Relaxed structures: K2Ag2ZrS4

In K2Ag2ZrS4, a fraction x of the Ag atoms was replaced by Au. Every composition used one cell of 18 atoms with 4 of these sites, and the atoms and the lattice relaxed.

K2Ag2ZrS4 (C222), relaxed in PBEsol (Quantum ESPRESSO):
{"group": "C222", "cell": {"a": 5.946, "b": 12.973, "c": 5.931}, "sites": [["Ag", "2a", 0, 0, 0], ["Ag", "2c", 0, 0.5, 0.5], ["K", "4k", 0.25, 0.25, 0.2622], ["S", "8l", 0.2316, 0.3896, 0.7684], ["Zr", "2b", 0, 0.5, 0]]}

K2AgAuZrS4 (C222), relaxed in PBEsol (Quantum ESPRESSO):
{"group": "C222", "cell": {"a": 5.872, "b": 12.945, "c": 5.954}, "sites": [["Ag", "2c", 0, 0.5, 0.5], ["Au", "2a", 0, 0, 0], ["K", "4k", 0.25, 0.25, 0.2575], ["S", "8l", 0.2349, 0.3895, 0.7674], ["Zr", "2b", 0, 0.5, 0]]}

K2Au2ZrS4 (C222), relaxed in PBEsol (Quantum ESPRESSO):
{"group": "C222", "cell": {"a": 5.903, "b": 12.847, "c": 5.894}, "sites": [["Au", "2b", 0, 0.5, 0], ["Au", "2d", 0, 0, 0.5], ["K", "4k", 0.25, 0.25, 0.7646], ["S", "8l", 0.2358, 0.3892, 0.2646], ["Zr", "2c", 0, 0.5, 0.5]]}
